Relaxed structures: Fm-3m Xe(100) on Fd-3m Ge(110)

6 cells of Xe(100) on 5 of Ge(110), with [01-3] along [1-11]; the film is strained by +3.4% and −2.6% in the plane and +0.5% along its normal. The learned potential PET-MAD placed the film on the substrate, for up to three pairs of terminations. DFT then relaxed up to 6 Å on each side of the interface, with the rest of the substrate held and the rest of the film rigid, and the same atoms of each slab alone.

The interface (Ge110H10Xe36), relaxed in r2SCAN+rVV10:
156
Lattice="-8.0016 5.658 0 -4.0008 -11.316 0 0 0 53.76" pbc="T T F"
H -3.99 -9.374 6.569
H -10.001 -6.18 6.565
H -6 -6.18 6.565
H -7.991 -3.716 6.569
H -3.99 -3.716 6.569
H -10.001 -0.522 6.565
H -6 -0.522 6.565
H -1.999 -0.522 6.565
H -7.991 1.942 6.569
H -3.99 1.942 6.569
Ge -7.998 -8.464 7.81
Ge -3.997 -8.464 7.81
Ge -5.997 -7.087 7.81
Ge -7.998 -2.806 7.81
Ge -3.997 -2.806 7.81
Ge -9.998 -1.429 7.81
Ge -5.997 -1.429 7.81
Ge -1.997 -1.429 7.81
Ge -7.998 2.852 7.81
Ge -5.997 4.229 7.81
Ge -3.997 -9.898 9.781
Ge -9.999 -5.657 9.782
Ge -5.998 -5.657 9.782
Ge -7.998 -4.24 9.781
Ge -3.997 -4.24 9.781
Ge -9.998 0.001 9.782
Ge -5.998 0.001 9.782
Ge -1.997 0.001 9.782
Ge -7.998 1.418 9.781
Ge -3.997 1.418 9.781
Ge -3.999 -8.487 11.784
Ge -10 -7.07 11.784
Ge -5.999 -7.07 11.784
Ge -8 -2.829 11.784
Ge -3.999 -2.829 11.784
Ge -9.999 -1.412 11.784
Ge -5.999 -1.412 11.784
Ge -1.998 -1.412 11.784
Ge -8 2.829 11.784
Ge -3.999 2.829 11.784
Ge -4.001 -9.902 13.785
Ge -10.002 -5.658 13.785
Ge -6.001 -5.658 13.785
Ge -2 -5.658 13.785
Ge -8.002 -4.243 13.785
Ge -4.001 -4.244 13.785
Ge -6.001 0 13.785
Ge -2 0 13.785
Ge -8.002 1.415 13.785
Ge -4.001 1.415 13.785
Ge -4.001 -8.487 15.785
Ge -6.001 -7.072 15.785
Ge -8.002 -2.829 15.785
Ge -4.001 -2.829 15.785
Ge -10.002 -1.414 15.785
Ge -6.001 -1.414 15.785
Ge -2 -1.414 15.785
Ge -8.002 2.829 15.785
Ge -4.001 2.829 15.785
Ge -6.001 4.244 15.785
Ge -4.001 -9.902 17.786
Ge -10.002 -5.658 17.786
Ge -6.001 -5.658 17.786
Ge -2 -5.658 17.786
Ge -8.002 -4.243 17.786
Ge -4.001 -4.244 17.786
Ge -6.001 0 17.786
Ge -2 0 17.786
Ge -8.002 1.415 17.786
Ge -4.001 1.415 17.786
Ge -4.001 -8.487 19.786
Ge -6.001 -7.072 19.786
Ge -8.002 -2.829 19.786
Ge -4.001 -2.829 19.786
Ge -10.002 -1.414 19.786
Ge -6.001 -1.414 19.786
Ge -2 -1.414 19.786
Ge -8.002 2.829 19.786
Ge -4.001 2.829 19.786
Ge -6.001 4.244 19.786
Ge -4.001 -9.902 21.786
Ge -10.002 -5.658 21.786
Ge -6.001 -5.658 21.786
Ge -2 -5.658 21.786
Ge -8.002 -4.243 21.786
Ge -4.001 -4.244 21.786
Ge -6.001 0 21.786
Ge -2 0 21.786
Ge -8.002 1.415 21.786
Ge -4.001 1.415 21.786
Ge -3.997 -8.494 23.808
Ge -5.993 -7.071 23.794
Ge -8.018 -2.869 23.826
Ge -3.983 -2.836 23.806
Ge -6.006 -1.456 23.768
Ge -10.001 -1.41 23.796
Ge -1.997 -1.396 23.796
Ge -8.002 2.813 23.809
Ge -4.016 2.841 23.778
Ge -6.014 4.248 23.805
Ge -2.03 -5.671 25.845
Ge -5.976 -5.619 25.798
Ge -5.994 -0.081 25.809
Ge -2.013 0.092 25.777
Ge -7.981 1.345 25.824
Ge -4.056 1.424 25.794
Ge -3.973 -9.842 25.872
Ge -10.027 -5.748 25.874
Ge -8.03 -4.24 25.888
Ge -3.967 -4.144 25.881
Ge -5.85 -7.45 27.386
Ge -9.997 -1.901 27.401
Ge -6.011 -1.934 27.382
Ge -2.151 -1.752 27.352
Ge -7.873 3.189 27.416
Ge -8.13 -8.126 27.472
Ge -3.961 -8.816 28.214
Ge -10.019 -6.703 28.238
Ge -8.012 -3.135 28.173
Ge -4.007 -3.123 28.207
Xe -7.656 1.509 31.184
Xe -1.76 -0.399 31.297
Xe -3.662 -6.007 31.391
Xe -7.628 -7.867 31.546
Xe -9.771 -4.139 31.697
Xe -5.806 -2.257 31.659
Xe -4.742 -8.853 34.628
Xe -2.752 -3.152 34.575
Xe -8.741 -1.222 34.636
Xe -4.751 0.617 34.599
Xe -6.774 4.312 34.587
Xe -6.756 -5.075 34.659
Xe -7.742 -7.893 37.683
Xe -3.741 -6.007 37.683
Xe -9.742 -4.121 37.683
Xe -5.741 -2.235 37.683
Xe -1.74 -0.349 37.683
Xe -7.742 1.537 37.683
Xe -4.741 -8.836 40.76
Xe -6.741 -5.064 40.76
Xe -2.74 -3.179 40.76
Xe -8.742 -1.292 40.76
Xe -4.741 0.594 40.76
Xe -6.741 4.366 40.76
Xe -7.767 -7.928 43.881
Xe -3.766 -6.042 43.881
Xe -9.767 -4.156 43.881
Xe -5.766 -2.27 43.881
Xe -1.765 -0.384 43.881
Xe -7.767 1.502 43.881
Xe -4.748 -8.865 47.046
Xe -6.748 -5.093 47.046
Xe -2.748 -3.207 47.046
Xe -8.749 -1.321 47.046
Xe -4.748 0.565 47.046
Xe -6.748 4.337 47.046

The strained slab of Fm-3m Xe(100) alone (Xe36), relaxed in r2SCAN+rVV10:
36
Lattice="-8.0016 5.658 0 -4.0008 -11.316 0 0 0 28.8" pbc="T T F"
Xe -7.748 -7.897 6.591
Xe -3.75 -6.012 6.592
Xe -9.75 -4.125 6.579
Xe -5.747 -2.248 6.59
Xe -1.752 -0.357 6.585
Xe -7.743 1.525 6.553
Xe -2.742 -3.179 9.747
Xe -8.753 -1.299 9.746
Xe -6.749 4.359 9.747
Xe -4.748 -8.843 9.754
Xe -6.748 -5.07 9.752
Xe -4.752 0.592 9.752
Xe -7.745 -7.894 12.884
Xe -3.744 -6.008 12.884
Xe -9.745 -4.122 12.884
Xe -5.744 -2.236 12.884
Xe -1.744 -0.35 12.884
Xe -7.745 1.536 12.884
Xe -4.744 -8.837 15.961
Xe -6.745 -5.065 15.961
Xe -2.744 -3.179 15.961
Xe -8.745 -1.293 15.961
Xe -4.744 0.593 15.961
Xe -6.745 4.365 15.961
Xe -7.77 -7.929 19.082
Xe -3.769 -6.043 19.082
Xe -9.77 -4.157 19.082
Xe -5.769 -2.271 19.082
Xe -1.769 -0.385 19.082
Xe -7.77 1.501 19.082
Xe -4.751 -8.865 22.247
Xe -6.752 -5.093 22.247
Xe -2.751 -3.207 22.247
Xe -8.752 -1.321 22.247
Xe -4.751 0.565 22.247
Xe -6.751 4.337 22.247
